Relaxed structures from a DFT study of F2 adsorbed on TiN(111), with a full layer of O in the places of the next N

They can include metastable forms and reference structures, such as a clean host or a free molecule. Learned potentials proposed many of the starting structures, and made any amorphous part.

A slab (F2N36O24Ti48), relaxed in r2SCAN+rVV10 with the first 48 atoms held:
110
Lattice="10.3475 0 0 -5.1737 8.9612 0 0 0 26" pbc="T T F"
O 1.725 0 5
O 6.898 0 5
O -0.862 1.494 5
O 4.311 1.494 5
O 1.725 2.987 5
O 6.898 2.987 5
O -0.862 4.481 5
O 4.311 4.481 5
O -3.449 5.974 5
O 1.725 5.974 5
O -0.862 7.468 5
O 4.311 7.468 5
Ti 3.449 0 5.95
Ti 8.623 0 5.95
Ti 0.862 1.494 5.95
Ti 6.036 1.494 5.95
Ti -1.725 2.987 5.95
Ti 3.449 2.987 5.95
Ti 0.862 4.481 5.95
Ti 6.036 4.481 5.95
Ti -1.725 5.974 5.95
Ti 3.449 5.974 5.95
Ti -4.311 7.468 5.95
Ti 0.862 7.468 5.95
N 0 0 7.17
N 5.174 0 7.17
N 2.587 1.494 7.17
N 7.761 1.494 7.17
N 0 2.987 7.17
N 5.174 2.987 7.17
N -2.587 4.481 7.17
N 2.587 4.481 7.17
N 0 5.974 7.17
N 5.174 5.974 7.17
N -2.587 7.468 7.17
N 2.587 7.468 7.17
Ti 1.725 0 8.389
Ti 6.898 0 8.389
Ti -0.862 1.494 8.389
Ti 4.311 1.494 8.389
Ti 1.725 2.987 8.389
Ti 6.898 2.987 8.389
Ti -0.862 4.481 8.389
Ti 4.311 4.481 8.389
Ti -3.449 5.974 8.389
Ti 1.725 5.974 8.389
Ti -0.862 7.468 8.389
Ti 4.311 7.468 8.389
N 3.45 0.002 9.609
N 8.624 0.001 9.609
N 0.863 1.495 9.609
N 6.037 1.495 9.609
N -1.723 2.988 9.609
N 3.45 2.989 9.609
N 0.863 4.482 9.609
N 6.037 4.482 9.609
N -1.724 5.976 9.609
N 3.45 5.975 9.609
N -4.311 7.47 9.609
N 0.863 7.469 9.609
Ti 0.001 0.003 10.819
Ti 5.175 0.003 10.817
Ti 2.587 1.496 10.82
Ti 7.762 1.496 10.819
Ti 0.002 2.989 10.821
Ti 5.177 2.99 10.819
Ti -2.584 4.483 10.82
Ti 2.588 4.483 10.819
Ti 0.001 5.976 10.82
Ti 5.175 5.976 10.816
Ti -2.585 7.471 10.818
Ti 2.588 7.469 10.818
N 1.726 0.003 12.06
N 6.9 0.002 12.058
N -0.86 1.495 12.059
N 4.313 1.496 12.058
N 1.726 2.988 12.06
N 6.898 2.989 12.057
N -0.862 4.485 12.057
N 4.313 4.483 12.058
N -3.448 5.977 12.058
N 1.727 5.978 12.057
N -0.861 7.47 12.058
N 4.312 7.469 12.057
Ti 3.457 0.01 13.303
Ti 8.63 0.016 13.306
Ti 0.87 1.505 13.309
Ti 6.043 1.507 13.304
Ti -1.721 3.001 13.295
Ti 3.453 3 13.304
Ti 0.869 4.496 13.297
Ti 6.043 4.492 13.303
Ti -1.716 5.984 13.304
Ti 3.455 5.986 13.304
Ti -4.303 7.478 13.303
Ti 0.87 7.48 13.302
O 5.175 0.002 14.226
O 2.592 1.494 14.225
O 7.761 1.493 14.227
O -0.001 2.995 14.227
O 5.174 2.989 14.226
O -2.588 4.484 14.227
O 2.589 4.483 14.227
O 0.001 5.978 14.227
O 5.174 5.975 14.226
O -2.586 7.469 14.227
O 2.588 7.469 14.226
O 5.173 8.956 14.223
F 0.491 1.952 16.392
F 0.884 1.107 17.466

A slab (F2N36O24Ti48), relaxed in r2SCAN+rVV10 with the first 48 atoms held:
110
Lattice="10.3475 0 0 -5.1737 8.9612 0 0 0 26" pbc="T T F"
O 1.725 0 5
O 6.898 0 5
O -0.862 1.494 5
O 4.311 1.494 5
O 1.725 2.987 5
O 6.898 2.987 5
O -0.862 4.481 5
O 4.311 4.481 5
O -3.449 5.974 5
O 1.725 5.974 5
O -0.862 7.468 5
O 4.311 7.468 5
Ti 3.449 0 5.95
Ti 8.623 0 5.95
Ti 0.862 1.494 5.95
Ti 6.036 1.494 5.95
Ti -1.725 2.987 5.95
Ti 3.449 2.987 5.95
Ti 0.862 4.481 5.95
Ti 6.036 4.481 5.95
Ti -1.725 5.974 5.95
Ti 3.449 5.974 5.95
Ti -4.311 7.468 5.95
Ti 0.862 7.468 5.95
N 0 0 7.17
N 5.174 0 7.17
N 2.587 1.494 7.17
N 7.761 1.494 7.17
N 0 2.987 7.17
N 5.174 2.987 7.17
N -2.587 4.481 7.17
N 2.587 4.481 7.17
N 0 5.974 7.17
N 5.174 5.974 7.17
N -2.587 7.468 7.17
N 2.587 7.468 7.17
Ti 1.725 0 8.389
Ti 6.898 0 8.389
Ti -0.862 1.494 8.389
Ti 4.311 1.494 8.389
Ti 1.725 2.987 8.389
Ti 6.898 2.987 8.389
Ti -0.862 4.481 8.389
Ti 4.311 4.481 8.389
Ti -3.449 5.974 8.389
Ti 1.725 5.974 8.389
Ti -0.862 7.468 8.389
Ti 4.311 7.468 8.389
N 3.45 0.002 9.609
N 8.623 0.002 9.609
N 0.863 1.495 9.609
N 6.037 1.495 9.609
N -1.724 2.989 9.609
N 3.45 2.989 9.609
N 0.863 4.482 9.609
N 6.037 4.482 9.609
N -1.724 5.976 9.609
N 3.45 5.976 9.609
N -4.311 7.469 9.609
N 0.863 7.469 9.61
Ti 0.002 0.003 10.819
Ti 5.175 0.003 10.819
Ti 2.587 1.496 10.818
Ti 7.762 1.496 10.819
Ti 0.001 2.99 10.819
Ti 5.175 2.99 10.818
Ti -2.585 4.483 10.819
Ti 2.588 4.483 10.819
Ti 0.001 5.976 10.82
Ti 5.176 5.976 10.818
Ti -2.585 7.47 10.819
Ti 2.588 7.47 10.819
N 1.726 0.003 12.058
N 6.899 0.002 12.059
N -0.861 1.496 12.058
N 4.313 1.496 12.058
N 1.726 2.989 12.058
N 6.899 2.989 12.058
N -0.861 4.483 12.058
N 4.313 4.483 12.058
N -3.448 5.976 12.058
N 1.726 5.977 12.059
N -0.86 7.47 12.059
N 4.313 7.47 12.058
Ti 3.455 0.011 13.303
Ti 8.63 0.013 13.304
Ti 0.869 1.506 13.302
Ti 6.044 1.506 13.304
Ti -1.716 3.001 13.301
Ti 3.456 2.999 13.302
Ti 0.869 4.492 13.301
Ti 6.044 4.493 13.302
Ti -1.718 5.986 13.3
Ti 3.456 5.985 13.302
Ti -4.305 7.479 13.302
Ti 0.869 7.479 13.307
O 0.001 0.001 14.227
O 5.172 0.005 14.222
O 2.588 1.495 14.227
O 7.762 1.495 14.228
O 0.001 2.988 14.228
O 5.174 2.988 14.227
O -2.587 4.482 14.228
O 2.588 4.482 14.227
O 0 5.974 14.229
O 5.175 5.975 14.227
O -2.586 7.47 14.227
O 2.592 7.468 14.222
F 0.858 7.453 16.632
F 1.562 8.664 16.801

A slab (F2N36O24Ti48), relaxed in r2SCAN+rVV10 with the first 48 atoms held:
110
Lattice="10.3475 0 0 -5.1737 8.9612 0 0 0 26" pbc="T T F"
O 1.725 0 5
O 6.898 0 5
O -0.862 1.494 5
O 4.311 1.494 5
O 1.725 2.987 5
O 6.898 2.987 5
O -0.862 4.481 5
O 4.311 4.481 5
O -3.449 5.974 5
O 1.725 5.974 5
O -0.862 7.468 5
O 4.311 7.468 5
Ti 3.449 0 5.95
Ti 8.623 0 5.95
Ti 0.862 1.494 5.95
Ti 6.036 1.494 5.95
Ti -1.725 2.987 5.95
Ti 3.449 2.987 5.95
Ti 0.862 4.481 5.95
Ti 6.036 4.481 5.95
Ti -1.725 5.974 5.95
Ti 3.449 5.974 5.95
Ti -4.311 7.468 5.95
Ti 0.862 7.468 5.95
N 0 0 7.17
N 5.174 0 7.17
N 2.587 1.494 7.17
N 7.761 1.494 7.17
N 0 2.987 7.17
N 5.174 2.987 7.17
N -2.587 4.481 7.17
N 2.587 4.481 7.17
N 0 5.974 7.17
N 5.174 5.974 7.17
N -2.587 7.468 7.17
N 2.587 7.468 7.17
Ti 1.725 0 8.389
Ti 6.898 0 8.389
Ti -0.862 1.494 8.389
Ti 4.311 1.494 8.389
Ti 1.725 2.987 8.389
Ti 6.898 2.987 8.389
Ti -0.862 4.481 8.389
Ti 4.311 4.481 8.389
Ti -3.449 5.974 8.389
Ti 1.725 5.974 8.389
Ti -0.862 7.468 8.389
Ti 4.311 7.468 8.389
N 3.451 0.002 9.609
N 8.624 0.002 9.609
N 0.863 1.495 9.609
N 6.037 1.495 9.609
N -1.724 2.989 9.609
N 3.45 2.988 9.609
N 0.863 4.481 9.609
N 6.037 4.483 9.609
N -1.724 5.976 9.609
N 3.45 5.975 9.609
N -4.311 7.469 9.609
N 0.864 7.469 9.609
Ti 0.001 0.003 10.82
Ti 5.176 0.003 10.819
Ti 2.588 1.496 10.819
Ti 7.763 1.496 10.82
Ti 0.001 2.989 10.82
Ti 5.176 2.99 10.817
Ti -2.586 4.484 10.819
Ti 2.588 4.483 10.819
Ti 0.002 5.976 10.817
Ti 5.175 5.977 10.82
Ti -2.585 7.471 10.819
Ti 2.589 7.47 10.82
N 1.727 0.003 12.059
N 6.898 0.003 12.058
N -0.861 1.497 12.058
N 4.312 1.496 12.059
N 1.726 2.99 12.058
N 6.899 2.99 12.058
N -0.861 4.483 12.058
N 4.313 4.483 12.058
N -3.447 5.976 12.058
N 1.726 5.976 12.058
N -0.861 7.47 12.058
N 4.312 7.469 12.058
Ti 3.453 0.012 13.311
Ti 8.625 0.012 13.298
Ti 0.868 1.507 13.3
Ti 6.043 1.506 13.302
Ti -1.717 2.997 13.303
Ti 3.456 3.001 13.303
Ti 0.87 4.494 13.303
Ti 6.044 4.492 13.304
Ti -1.718 5.985 13.303
Ti 3.457 5.988 13.304
Ti -4.306 7.478 13.297
Ti 0.869 7.48 13.302
O -0.001 0.002 14.226
O 5.173 0.002 14.226
O 2.59 1.496 14.224
O 7.76 1.496 14.227
O 0.001 2.989 14.227
O 5.174 2.989 14.226
O -2.586 4.482 14.227
O 2.588 4.482 14.227
O 0 5.975 14.227
O 5.174 5.974 14.227
O -2.583 7.468 14.224
O 2.586 7.468 14.227
F 1.013 0.008 16.442
F 1.799 0.016 17.624

A slab (F2N36O24Ti48), relaxed in r2SCAN+rVV10 with the first 48 atoms held:
110
Lattice="10.3475 0 0 -5.1737 8.9612 0 0 0 26" pbc="T T F"
O 1.725 0 5
O 6.898 0 5
O -0.862 1.494 5
O 4.311 1.494 5
O 1.725 2.987 5
O 6.898 2.987 5
O -0.862 4.481 5
O 4.311 4.481 5
O -3.449 5.974 5
O 1.725 5.974 5
O -0.862 7.468 5
O 4.311 7.468 5
Ti 3.449 0 5.95
Ti 8.623 0 5.95
Ti 0.862 1.494 5.95
Ti 6.036 1.494 5.95
Ti -1.725 2.987 5.95
Ti 3.449 2.987 5.95
Ti 0.862 4.481 5.95
Ti 6.036 4.481 5.95
Ti -1.725 5.974 5.95
Ti 3.449 5.974 5.95
Ti -4.311 7.468 5.95
Ti 0.862 7.468 5.95
N 0 0 7.17
N 5.174 0 7.17
N 2.587 1.494 7.17
N 7.761 1.494 7.17
N 0 2.987 7.17
N 5.174 2.987 7.17
N -2.587 4.481 7.17
N 2.587 4.481 7.17
N 0 5.974 7.17
N 5.174 5.974 7.17
N -2.587 7.468 7.17
N 2.587 7.468 7.17
Ti 1.725 0 8.389
Ti 6.898 0 8.389
Ti -0.862 1.494 8.389
Ti 4.311 1.494 8.389
Ti 1.725 2.987 8.389
Ti 6.898 2.987 8.389
Ti -0.862 4.481 8.389
Ti 4.311 4.481 8.389
Ti -3.449 5.974 8.389
Ti 1.725 5.974 8.389
Ti -0.862 7.468 8.389
Ti 4.311 7.468 8.389
N 0.862 1.487 9.613
N 6.04 1.491 9.615
N -1.717 2.973 9.6
N 3.46 3.006 9.603
N 0.858 4.483 9.615
N 6.034 4.489 9.612
N -1.735 5.982 9.61
N 3.458 5.976 9.613
N -4.309 7.471 9.605
N 0.846 7.467 9.6
N -1.73 8.958 9.613
N 3.461 8.956 9.61
Ti 2.611 1.535 10.768
Ti 7.788 1.476 10.82
Ti 0.001 2.965 10.829
Ti 5.185 3 10.809
Ti 7.779 4.446 10.764
Ti 2.592 4.497 10.809
Ti -0.029 5.989 10.82
Ti 2.548 7.467 10.764
Ti -0.019 8.951 10.829
Ti 5.2 6.02 10.869
Ti -2.631 7.477 10.879
Ti -5.144 8.928 10.879
N 1.757 0.057 12.011
N 6.905 2.984 12.049
N -3.41 5.912 11.999
N 1.719 5.979 12.05
N 4.238 7.471 11.999
N 6.891 0.002 12.052
N -0.862 1.496 12.059
N 4.312 1.507 12.053
N 1.735 2.994 12.053
N -0.858 4.476 12.052
N 4.32 4.496 12.059
N -0.861 7.469 12.059
Ti 0.875 1.433 13.232
Ti -1.779 6.013 13.232
Ti -1.784 8.941 13.232
Ti 3.51 8.934 13.232
Ti -1.714 3.007 13.32
Ti 3.444 2.979 13.335
Ti 6.056 4.619 13.299
Ti 3.559 6.061 13.3
Ti 0.874 7.487 13.32
Ti 6.047 1.516 13.385
Ti 0.877 4.501 13.385
O 5.188 0.017 14.204
O 2.597 1.512 14.213
O 7.747 1.502 14.208
O 0.007 3.008 14.204
O 5.183 2.993 14.2
O 2.587 4.492 14.199
O 7.752 4.476 14.222
O 0.014 5.966 14.208
O 5.192 6.005 14.231
O 2.587 7.457 14.222
O -2.588 7.443 14.337
O 5.153 8.948 14.338
Ti -4.161 7.73 15.336
F -3.461 8.938 16.399
F 5.597 6.716 16.65

A slab (F2N36O24Ti48), relaxed in rev-vdW-DF2 with the first 48 atoms held:
110
Lattice="10.362 0 0 -5.181 8.9737 0 0 0 26.0364" pbc="T T F"
O 1.727 0 5.007
O 6.908 0 5.007
O -0.863 1.496 5.007
O 4.317 1.496 5.007
O 1.727 2.991 5.007
O 6.908 2.991 5.007
O -0.863 4.487 5.007
O 4.317 4.487 5.007
O -3.454 5.982 5.007
O 1.727 5.982 5.007
O -0.863 7.479 5.007
O 4.317 7.479 5.007
Ti 3.454 0 5.958
Ti 8.635 0 5.958
Ti 0.863 1.496 5.958
Ti 6.045 1.496 5.958
Ti -1.727 2.991 5.958
Ti 3.454 2.991 5.958
Ti 0.863 4.487 5.958
Ti 6.045 4.487 5.958
Ti -1.727 5.982 5.958
Ti 3.454 5.982 5.958
Ti -4.317 7.479 5.958
Ti 0.863 7.479 5.958
N 0 0 7.18
N 5.181 0 7.18
N 2.591 1.496 7.18
N 7.772 1.496 7.18
N 0 2.991 7.18
N 5.181 2.991 7.18
N -2.591 4.487 7.18
N 2.591 4.487 7.18
N 0 5.982 7.18
N 5.181 5.982 7.18
N -2.591 7.479 7.18
N 2.591 7.479 7.18
Ti 1.727 0 8.401
Ti 6.908 0 8.401
Ti -0.863 1.496 8.401
Ti 4.317 1.496 8.401
Ti 1.727 2.991 8.401
Ti 6.908 2.991 8.401
Ti -0.863 4.487 8.401
Ti 4.317 4.487 8.401
Ti -3.454 5.982 8.401
Ti 1.727 5.982 8.401
Ti -0.863 7.479 8.401
Ti 4.317 7.479 8.401
N 8.632 0.003 9.627
N 0.874 1.482 9.616
N 6.053 1.515 9.611
N -1.728 3 9.624
N 3.458 2.999 9.627
N 0.86 4.494 9.623
N 6.055 4.497 9.624
N -1.725 5.983 9.618
N 3.437 5.986 9.612
N -4.309 7.481 9.624
N 0.851 7.474 9.624
N -1.73 8.968 9.626
Ti 5.199 0.044 10.78
Ti 2.601 1.493 10.823
Ti 7.77 1.526 10.845
Ti 0.022 2.961 10.785
Ti 5.207 3.017 10.834
Ti 2.572 4.504 10.846
Ti 5.142 5.994 10.783
Ti 2.562 7.474 10.832
Ti -5.177 8.969 10.827
Ti -2.564 4.529 10.89
Ti -0.041 5.986 10.887
Ti -2.564 7.444 10.877
N -0.832 4.441 12.025
N 6.84 5.988 12.016
N -0.828 7.542 12.017
N 6.911 0.009 12.065
N -0.855 1.494 12.071
N 4.324 1.502 12.063
N 1.729 2.986 12.071
N 6.91 2.998 12.074
N 4.312 4.491 12.068
N 1.727 5.988 12.073
N 4.311 7.48 12.066
N -3.446 8.965 12.073
Ti -1.714 3.062 13.248
Ti 6.101 4.53 13.248
Ti 0.811 7.459 13.247
Ti 0.863 1.527 13.345
Ti 6.049 1.496 13.339
Ti 0.806 4.525 13.251
Ti 3.467 5.996 13.334
Ti -4.202 7.413 13.322
Ti -1.71 8.856 13.316
Ti 8.659 0.004 13.397
Ti 3.456 2.996 13.401
O 5.174 0.01 14.247
O 2.603 1.495 14.225
O 7.774 1.482 14.232
O 0.005 2.987 14.239
O 5.167 2.987 14.235
O 2.601 4.48 14.232
O 5.185 5.996 14.247
O 2.603 7.493 14.233
O 5.185 8.966 14.227
O -2.57 7.457 14.252
O 7.754 4.509 14.363
O -0.004 6.015 14.363
Ti -1.566 5.713 15.385
F -0.864 4.503 16.461
F -2.17 6.75 16.688

A slab (F2N36O24Ti48), relaxed in vdW-DF2 with the first 48 atoms held:
110
Lattice="10.6041 0 0 -5.3021 9.1834 0 0 0 26.6448" pbc="T T F"
O 1.768 0 5.124
O 7.069 0 5.124
O -0.883 1.531 5.124
O 4.418 1.531 5.124
O 1.768 3.061 5.124
O 7.069 3.061 5.124
O -0.883 4.592 5.124
O 4.418 4.592 5.124
O -3.535 6.122 5.124
O 1.768 6.122 5.124
O -0.883 7.653 5.124
O 4.418 7.653 5.124
Ti 3.534 0 6.098
Ti 8.837 0 6.098
Ti 0.883 1.531 6.098
Ti 6.186 1.531 6.098
Ti -1.768 3.061 6.098
Ti 3.534 3.061 6.098
Ti 0.883 4.592 6.098
Ti 6.186 4.592 6.098
Ti -1.768 6.122 6.098
Ti 3.534 6.122 6.098
Ti -4.418 7.653 6.098
Ti 0.883 7.653 6.098
N 0 0 7.348
N 5.302 0 7.348
N 2.651 1.531 7.348
N 7.953 1.531 7.348
N 0 3.061 7.348
N 5.302 3.061 7.348
N -2.651 4.592 7.348
N 2.651 4.592 7.348
N 0 6.122 7.348
N 5.302 6.122 7.348
N -2.651 7.653 7.348
N 2.651 7.653 7.348
Ti 1.768 0 8.597
Ti 7.069 0 8.597
Ti -0.883 1.531 8.597
Ti 4.418 1.531 8.597
Ti 1.768 3.061 8.597
Ti 7.069 3.061 8.597
Ti -0.883 4.592 8.597
Ti 4.418 4.592 8.597
Ti -3.535 6.122 8.597
Ti 1.768 6.122 8.597
Ti -0.883 7.653 8.597
Ti 4.418 7.653 8.597
N 0.894 1.515 9.836
N 6.191 1.551 9.832
N -1.768 3.069 9.848
N 0.88 4.598 9.848
N -1.768 6.126 9.838
N 3.517 6.129 9.834
N 0.867 7.651 9.85
N 8.83 0.002 9.855
N 3.54 3.07 9.855
N 6.195 4.606 9.851
N -4.413 7.656 9.85
N -1.771 9.18 9.851
Ti 5.32 0.065 11.037
Ti 0.026 3.016 11.034
Ti 5.243 6.141 11.04
Ti 0 0.005 11.075
Ti 2.654 1.534 11.068
Ti 7.938 1.571 11.095
Ti 5.34 3.091 11.087
Ti 2.628 4.624 11.097
Ti -2.621 7.609 11.15
Ti 2.608 7.64 11.084
Ti -2.614 4.653 11.158
Ti -0.065 6.127 11.155
N 7.065 0.014 12.341
N -0.87 1.528 12.34
N 4.429 1.542 12.332
N 1.765 3.047 12.341
N -0.845 4.533 12.292
N 4.412 4.601 12.345
N 6.991 6.129 12.294
N -0.844 7.726 12.294
N 4.4 7.652 12.336
N -3.527 9.171 12.349
N 7.072 3.067 12.355
N 1.767 6.126 12.353
Ti -1.752 3.127 13.533
Ti 0.829 4.624 13.534
Ti 6.278 4.636 13.554
Ti -4.275 7.574 13.643
Ti 0.814 7.605 13.553
Ti -1.745 9.043 13.628
Ti 6.206 1.515 13.728
Ti 0.894 1.555 13.735
Ti 3.56 3.06 13.673
Ti 3.556 6.123 13.722
Ti 3.565 9.166 13.666
O 0.003 0.001 14.529
O 2.659 1.54 14.53
O 7.952 1.507 14.538
O 0.016 3.039 14.548
O 5.296 3.047 14.541
O 2.674 4.585 14.534
O 2.668 7.658 14.538
O 5.296 0.021 14.564
O 5.297 6.144 14.563
O -2.652 7.676 14.582
O -2.642 4.613 14.703
O -0.012 6.131 14.701
Ti -1.539 5.743 15.771
F -0.83 4.518 16.864
F -2.172 6.85 17.036

A slab (F2N36O24Ti48), relaxed in rev-vdW-DF2 with the first 48 atoms held:
110
Lattice="10.362 0 0 -5.181 8.9737 0 0 0 26.0364" pbc="T T F"
O 1.727 0 5.007
O 6.908 0 5.007
O -0.863 1.496 5.007
O 4.317 1.496 5.007
O 1.727 2.991 5.007
O 6.908 2.991 5.007
O -0.863 4.487 5.007
O 4.317 4.487 5.007
O -3.454 5.982 5.007
O 1.727 5.982 5.007
O -0.863 7.479 5.007
O 4.317 7.479 5.007
Ti 3.454 0 5.958
Ti 8.635 0 5.958
Ti 0.863 1.496 5.958
Ti 6.045 1.496 5.958
Ti -1.727 2.991 5.958
Ti 3.454 2.991 5.958
Ti 0.863 4.487 5.958
Ti 6.045 4.487 5.958
Ti -1.727 5.982 5.958
Ti 3.454 5.982 5.958
Ti -4.317 7.479 5.958
Ti 0.863 7.479 5.958
N 0 0 7.18
N 5.181 0 7.18
N 2.591 1.496 7.18
N 7.772 1.496 7.18
N 0 2.991 7.18
N 5.181 2.991 7.18
N -2.591 4.487 7.18
N 2.591 4.487 7.18
N 0 5.982 7.18
N 5.181 5.982 7.18
N -2.591 7.479 7.18
N 2.591 7.479 7.18
Ti 1.727 0 8.401
Ti 6.908 0 8.401
Ti -0.863 1.496 8.401
Ti 4.317 1.496 8.401
Ti 1.727 2.991 8.401
Ti 6.908 2.991 8.401
Ti -0.863 4.487 8.401
Ti 4.317 4.487 8.401
Ti -3.454 5.982 8.401
Ti 1.727 5.982 8.401
Ti -0.863 7.479 8.401
Ti 4.317 7.479 8.401
N 8.651 0.014 9.618
N 0.861 1.496 9.627
N 6.046 1.499 9.63
N -1.712 2.982 9.619
N 3.458 3.012 9.618
N 0.865 4.489 9.624
N 6.029 4.495 9.619
N -1.724 5.989 9.626
N 3.456 5.98 9.627
N -4.316 7.48 9.624
N 0.848 7.472 9.619
N -1.725 8.957 9.619
Ti 2.62 1.501 10.752
Ti 7.797 1.499 10.846
Ti 5.171 3.015 10.846
Ti 7.761 4.468 10.753
Ti 2.58 7.507 10.752
Ti -0.008 8.959 10.844
Ti 0.022 3.017 10.89
Ti 2.565 4.498 10.886
Ti 0.013 5.958 10.888
Ti 5.193 6.015 10.89
Ti -2.618 7.477 10.888
Ti -5.159 8.957 10.886
N 1.765 0.052 12.024
N 1.766 2.942 12.023
N -0.925 4.484 12.024
N 6.936 5.928 12.024
N 1.753 6.042 12.024
N 4.255 7.487 12.022
N 6.908 0.004 12.068
N -0.856 1.5 12.076
N 4.32 1.498 12.068
N 6.908 2.991 12.07
N 4.317 4.495 12.076
N -0.865 7.475 12.076
Ti 0.909 1.498 13.206
Ti -1.745 5.951 13.206
Ti 3.433 6.023 13.206
Ti 3.402 0.001 13.27
Ti -1.689 3.044 13.27
Ti 3.4 3.005 13.269
Ti 6.071 4.546 13.27
Ti 0.891 7.434 13.27
Ti 3.493 8.933 13.269
Ti 6.05 1.504 13.477
O 5.187 0.01 14.223
O 7.763 1.495 14.226
O 5.185 2.984 14.226
O 2.587 1.498 14.253
O -2.587 4.492 14.254
O 2.594 7.477 14.253
O 0.002 0.002 14.358
O 0.002 2.995 14.356
O 2.591 4.49 14.358
O 0.002 5.986 14.357
O 5.183 5.986 14.356
O -2.589 7.481 14.357
Ti 0.864 4.491 15
Ti -4.314 7.481 15
F 0.862 4.49 16.765
F -4.314 7.479 16.765

A slab (F2N36O24Ti48), relaxed in vdW-DF2 with the first 48 atoms held:
110
Lattice="10.6041 0 0 -5.3021 9.1834 0 0 0 26.6448" pbc="T T F"
O 1.768 0 5.124
O 7.069 0 5.124
O -0.883 1.531 5.124
O 4.418 1.531 5.124
O 1.768 3.061 5.124
O 7.069 3.061 5.124
O -0.883 4.592 5.124
O 4.418 4.592 5.124
O -3.535 6.122 5.124
O 1.768 6.122 5.124
O -0.883 7.653 5.124
O 4.418 7.653 5.124
Ti 3.534 0 6.098
Ti 8.837 0 6.098
Ti 0.883 1.531 6.098
Ti 6.186 1.531 6.098
Ti -1.768 3.061 6.098
Ti 3.534 3.061 6.098
Ti 0.883 4.592 6.098
Ti 6.186 4.592 6.098
Ti -1.768 6.122 6.098
Ti 3.534 6.122 6.098
Ti -4.418 7.653 6.098
Ti 0.883 7.653 6.098
N 0 0 7.348
N 5.302 0 7.348
N 2.651 1.531 7.348
N 7.953 1.531 7.348
N 0 3.061 7.348
N 5.302 3.061 7.348
N -2.651 4.592 7.348
N 2.651 4.592 7.348
N 0 6.122 7.348
N 5.302 6.122 7.348
N -2.651 7.653 7.348
N 2.651 7.653 7.348
Ti 1.768 0 8.597
Ti 7.069 0 8.597
Ti -0.883 1.531 8.597
Ti 4.418 1.531 8.597
Ti 1.768 3.061 8.597
Ti 7.069 3.061 8.597
Ti -0.883 4.592 8.597
Ti 4.418 4.592 8.597
Ti -3.535 6.122 8.597
Ti 1.768 6.122 8.597
Ti -0.883 7.653 8.597
Ti 4.418 7.653 8.597
N 8.852 0.015 9.843
N -1.754 3.05 9.844
N 3.54 3.082 9.843
N 0.884 4.593 9.849
N 6.169 4.598 9.844
N -1.765 6.127 9.849
N 0.867 7.647 9.844
N -4.417 7.654 9.849
N -1.764 9.166 9.844
N 0.882 1.53 9.85
N 6.187 1.533 9.855
N 3.535 6.121 9.85
Ti 2.684 1.535 10.992
Ti 7.94 4.569 10.993
Ti 2.638 7.684 10.992
Ti 7.979 1.533 11.104
Ti 5.291 3.085 11.104
Ti -0.009 9.168 11.104
Ti 0.027 3.093 11.158
Ti 2.616 4.603 11.153
Ti 0.016 6.089 11.155
Ti 5.316 6.162 11.158
Ti -2.688 7.65 11.155
Ti -5.275 9.159 11.153
N 7.071 0 12.341
N 1.817 0.066 12.291
N 4.418 1.532 12.342
N 1.817 2.998 12.29
N 7.07 3.062 12.343
N -0.963 4.585 12.291
N 7.103 6.05 12.291
N 1.799 6.198 12.291
N 4.339 7.664 12.29
N -0.874 1.534 12.36
N 4.416 4.602 12.36
N -0.887 7.647 12.36
Ti 0.931 1.532 13.511
Ti -1.788 6.088 13.511
Ti 3.512 6.164 13.511
Ti -1.72 3.121 13.588
Ti 3.468 3.076 13.587
Ti 6.214 4.663 13.588
Ti 0.913 7.595 13.588
Ti 3.582 9.133 13.586
Ti -1.832 9.18 13.588
Ti 6.19 1.538 13.834
O 5.31 0.014 14.533
O 7.941 1.53 14.537
O 5.308 3.05 14.536
O 2.65 1.532 14.562
O -2.649 4.594 14.563
O 2.653 7.653 14.562
O 0.01 3.085 14.674
O 2.629 4.59 14.675
O 0.016 6.107 14.675
O 5.318 6.143 14.674
O -2.672 7.659 14.675
O 5.312 9.164 14.675
Ti 0.884 4.595 15.352
Ti -4.416 7.655 15.352
F 0.883 4.594 17.146
F -4.417 7.655 17.146
